Relaxed surfaces of Na6WN4 (P42/nmc)

Miller indices refer to the conventional cell with roughly a = 7.5 Å, c = 5.8 Å. A slab's termination, or an adsorbate's site, needn't be the most stable one. Unless it was free, the lattice is the bulk crystal's, which may come from another functional.

A (101) slab (24 N, 36 Na and 6 W atoms), relaxed in r2SCAN:
66
Lattice="7.4232 0 0 0 9.3783 0 0 0 27.4557" pbc="T T F"
Na 5.567 2.882 7.259
N 5.567 0.343 7.471
Na 3.798 5.942 7.797
Na 7.337 5.942 7.797
Na 0.2 1.306 7.867
Na 3.511 1.306 7.867
N 0.223 3.586 8.366
N 3.489 3.586 8.366
Na 1.856 8.279 8.894
N 5.567 6.938 9.048
W 5.567 8.849 9.092
W 1.856 4.095 9.202
N 1.856 5.982 9.236
Na 5.567 4.609 9.597
N 3.922 0.009 9.946
N 7.213 0.009 9.946
Na 4.088 2.376 10.477
Na 7.047 2.376 10.477
Na 0.171 7.042 10.566
Na 3.541 7.042 10.566
Na 1.856 0.797 10.859
N 1.856 3.309 10.938
N 5.567 3.605 11.905
Na 0.368 4.611 12.294
Na 3.343 4.611 12.294
Na 5.567 6.04 12.367
Na 4.014 9.313 12.371
Na 7.121 9.313 12.371
N 0.243 6.95 12.978
N 3.468 6.95 12.978
Na 1.856 2.412 13.16
N 1.856 0.081 13.603
W 5.567 2.936 13.684
W 1.856 7.572 13.771
N 5.567 1.048 13.853
Na 5.567 8.096 14.296
N 3.955 3.558 14.477
N 7.18 3.558 14.477
Na 0.302 1.195 15.084
Na 3.409 1.195 15.084
Na 1.856 4.468 15.089
Na 4.08 5.896 15.162
Na 7.055 5.896 15.162
N 1.856 6.903 15.551
N 5.567 7.199 16.518
Na 5.567 0.333 16.597
Na 3.882 3.466 16.89
Na 7.252 3.466 16.89
Na 0.376 8.131 16.979
Na 3.335 8.131 16.979
N 0.21 1.121 17.51
N 3.501 1.121 17.51
Na 1.856 5.899 17.858
N 5.567 4.526 18.219
W 5.567 6.413 18.253
W 1.856 1.658 18.364
N 1.856 3.57 18.408
Na 5.567 2.229 18.562
N 3.934 6.922 19.09
N 7.2 6.922 19.09
Na 3.912 9.202 19.588
Na 7.223 9.202 19.588
Na 0.086 4.566 19.658
Na 3.625 4.566 19.658
N 1.856 0.787 19.985
Na 1.856 7.626 20.197

A (100) slab (32 N, 48 Na and 8 W atoms), relaxed in r2SCAN with the first 32 atoms held:
88
Lattice="7.4232 0 0 0 11.4627 0 0 0 29.1737" pbc="T T F"
Na 5.567 2.15 12.731
N 0.246 3.291 12.731
N 3.465 3.291 12.731
W 1.856 4.299 12.731
Na 5.567 5.015 12.731
Na 5.567 7.881 12.731
N 0.246 9.022 12.731
N 3.465 9.022 12.731
W 1.856 10.03 12.731
Na 5.567 10.747 12.731
Na 0.327 1.433 14.259
Na 3.384 1.433 14.259
N 1.856 5.306 14.341
Na 0.327 7.164 14.259
Na 3.384 7.164 14.259
N 1.856 11.038 14.341
N 5.567 0.425 14.833
N 5.567 6.156 14.833
Na 4.039 4.299 14.914
Na 7.096 4.299 14.914
Na 4.039 10.03 14.914
Na 7.096 10.03 14.914
Na 1.856 0.716 16.443
W 5.567 1.433 16.443
N 3.958 2.441 16.443
N 7.177 2.441 16.443
Na 1.856 3.582 16.443
Na 1.856 6.447 16.443
W 5.567 7.164 16.443
N 3.958 8.172 16.443
N 7.177 8.172 16.443
Na 1.856 9.313 16.443
Na 3.565 1.342 7.048
Na 0.135 1.352 7.036
Na 0.147 7.074 7.048
Na 3.576 7.083 7.036
N 5.565 0.507 7.59
N 5.569 6.238 7.59
Na 5.564 4.069 7.742
Na 5.571 9.801 7.742
N 4.008 2.63 8.987
N 7.126 2.63 8.984
N 4.009 8.362 8.984
N 7.127 8.361 8.987
W 5.567 1.556 9.124
Na 1.855 3.597 9.071
W 5.568 7.287 9.124
Na 1.856 9.328 9.071
Na 4.012 4.476 10.49
Na 7.121 4.476 10.488
Na 4.013 10.208 10.488
Na 7.122 10.208 10.49
N 5.568 0.587 10.752
N 5.567 6.319 10.752
Na 0.446 1.505 11.07
Na 3.266 1.504 11.071
Na 0.446 7.236 11.071
Na 3.265 7.236 11.07
N 1.856 5.309 11.157
N 1.856 11.04 11.157
N 5.567 0.422 18.017
N 5.568 6.154 18.017
Na 4.158 4.227 18.104
Na 6.977 4.227 18.103
Na 4.157 9.958 18.103
Na 6.977 9.958 18.104
N 1.856 5.144 18.422
N 1.855 10.875 18.422
Na 0.301 1.255 18.684
Na 3.41 1.255 18.685
Na 0.302 6.986 18.685
Na 3.411 6.987 18.684
W 1.856 4.176 20.05
W 1.856 9.907 20.05
Na 5.567 2.135 20.103
Na 5.568 7.866 20.103
N 0.296 3.102 20.186
N 3.415 3.101 20.189
N 0.297 8.832 20.189
N 3.415 8.833 20.186
Na 1.853 1.662 21.432
Na 1.859 7.393 21.432
N 1.854 5.225 21.583
N 1.858 10.956 21.583
Na 3.847 4.379 22.138
Na 7.276 4.389 22.125
Na 3.858 10.121 22.125
Na 7.288 10.111 22.138

A (110) slab (16 N, 24 Na and 4 W atoms), relaxed in r2SCAN with the first 16 atoms held:
44
Lattice="5.7314 0 0 0 10.4979 0 0 0 25.3179" pbc="T T F"
N 2.441 1.486 11.173
N 0.425 3.763 11.173
N 3.291 6.735 11.173
N 5.306 9.012 11.173
Na 4.299 2.624 12.196
Na 1.433 7.873 12.196
Na 0.716 0 12.659
Na 3.582 0 12.659
Na 2.15 5.249 12.659
Na 5.015 5.249 12.659
Na 1.433 2.624 13.122
Na 4.299 7.873 13.122
N 5.306 1.486 14.145
N 3.291 3.763 14.145
N 0.425 6.735 14.145
N 2.441 9.012 14.145
Na 2.011 1.862 7.345
Na 3.72 7.111 7.345
Na 4.785 3.217 8.195
Na 0.947 8.466 8.195
N 0.421 1.543 8.937
N 2.622 3.604 8.904
N 5.31 6.792 8.937
N 3.11 8.853 8.904
Na 4.224 0.448 9.7
Na 1.507 5.697 9.7
Na 4.297 4.905 10.035
Na 1.434 10.153 10.035
W 1.473 2.635 10.063
W 4.259 7.884 10.063
W 4.338 2.635 15.255
Na 1.431 4.905 15.283
W 1.393 7.884 15.255
Na 4.3 10.153 15.283
Na 1.358 0.448 15.618
Na 4.373 5.697 15.618
N 3.287 1.543 16.381
N 5.488 3.604 16.414
N 2.445 6.792 16.381
N 0.244 8.853 16.414
Na 1.919 3.217 17.123
Na 3.812 8.466 17.123
Na 4.877 1.862 17.973
Na 0.854 7.111 17.973

A (112) slab (40 N, 60 Na and 10 W atoms), relaxed in r2SCAN:
110
Lattice="10.4979 0 0 0 11.9606 0 0 0 27.84" pbc="T T F"
Na 8.1 5.882 7.174
Na 7.647 11.863 7.174
N 9.172 3.855 7.604
N 6.575 9.835 7.604
Na 5.248 0.113 8.192
Na 0.001 6.093 8.192
N 6.795 1.912 8.519
N 8.952 7.892 8.519
Na 9.624 1.138 8.566
Na 6.123 7.118 8.566
Na 4.914 3.663 8.766
Na 0.335 9.643 8.766
W 7.916 3.424 8.899
W 7.831 9.405 8.899
Na 0.456 3.636 9.058
Na 4.793 9.616 9.058
N 6.836 4.966 9.181
N 8.911 10.946 9.181
N 1.404 5.471 10.032
N 3.845 11.451 10.032
Na 2.548 1.427 10.11
Na 2.701 7.407 10.11
N 9.027 2.876 10.362
N 6.72 8.856 10.362
Na 7.843 0.702 10.455
Na 7.903 6.682 10.455
Na 5.265 1.55 10.683
Na 10.482 7.531 10.683
N 3.67 3.337 10.861
N 1.579 9.318 10.861
Na 5.629 4.931 11.277
Na 10.118 10.911 11.277
W 2.533 4.775 11.393
W 2.716 10.755 11.393
Na 9.955 4.832 11.477
Na 5.792 10.812 11.477
N 1.609 0.219 11.919
Na 0.058 2.063 11.915
N 3.64 6.199 11.919
Na 5.191 8.043 11.915
N 6.667 0.806 12.526
Na 7.908 2.9 12.452
N 9.08 6.787 12.526
Na 7.839 8.88 12.452
N 1.406 4.152 12.788
N 3.843 10.132 12.788
Na 2.645 2.081 12.972
Na 2.604 8.062 12.972
Na 5.33 2.887 13.297
Na 10.417 8.867 13.297
N 6.799 4.739 13.464
N 8.948 10.719 13.464
Na 0.374 0.199 13.92
Na 4.723 0.199 13.92
W 7.807 0.199 13.92
Na 0.526 6.179 13.92
Na 4.875 6.179 13.92
W 7.94 6.179 13.92
N 8.948 1.64 14.376
N 6.799 7.62 14.376
Na 10.417 3.492 14.543
Na 5.33 9.472 14.543
Na 2.604 4.297 14.868
Na 2.645 10.278 14.868
N 3.843 2.227 15.052
N 1.406 8.207 15.052
N 9.08 5.572 15.314
N 6.667 11.552 15.314
Na 7.839 3.478 15.388
Na 7.908 9.459 15.388
N 1.609 0.179 15.921
Na 5.191 4.316 15.925
N 3.64 6.16 15.921
Na 0.058 10.296 15.925
Na 5.792 1.547 16.363
W 2.716 1.604 16.447
Na 9.955 7.527 16.363
W 2.533 7.584 16.447
Na 10.118 1.448 16.563
Na 5.629 7.428 16.563
N 1.579 3.041 16.979
N 3.67 9.022 16.979
Na 10.482 4.828 17.157
Na 5.265 10.808 17.157
Na 7.903 5.677 17.385
Na 7.843 11.657 17.385
N 6.72 3.503 17.478
N 9.027 9.483 17.478
Na 2.701 4.952 17.73
Na 2.548 10.932 17.73
N 3.845 0.908 17.808
N 1.404 6.888 17.808
N 8.911 1.412 18.659
N 6.836 7.393 18.659
Na 4.793 2.742 18.782
Na 0.456 8.723 18.782
W 7.831 2.954 18.941
W 7.916 8.934 18.941
Na 0.335 2.716 19.074
Na 4.914 8.696 19.074
N 8.952 4.467 19.321
Na 6.123 5.24 19.274
N 6.795 10.447 19.321
Na 9.624 11.221 19.274
Na 5.248 0.285 19.648
Na 0.001 6.265 19.648
N 6.575 2.524 20.236
N 9.172 8.504 20.236
Na 7.647 0.496 20.666
Na 8.1 6.476 20.666
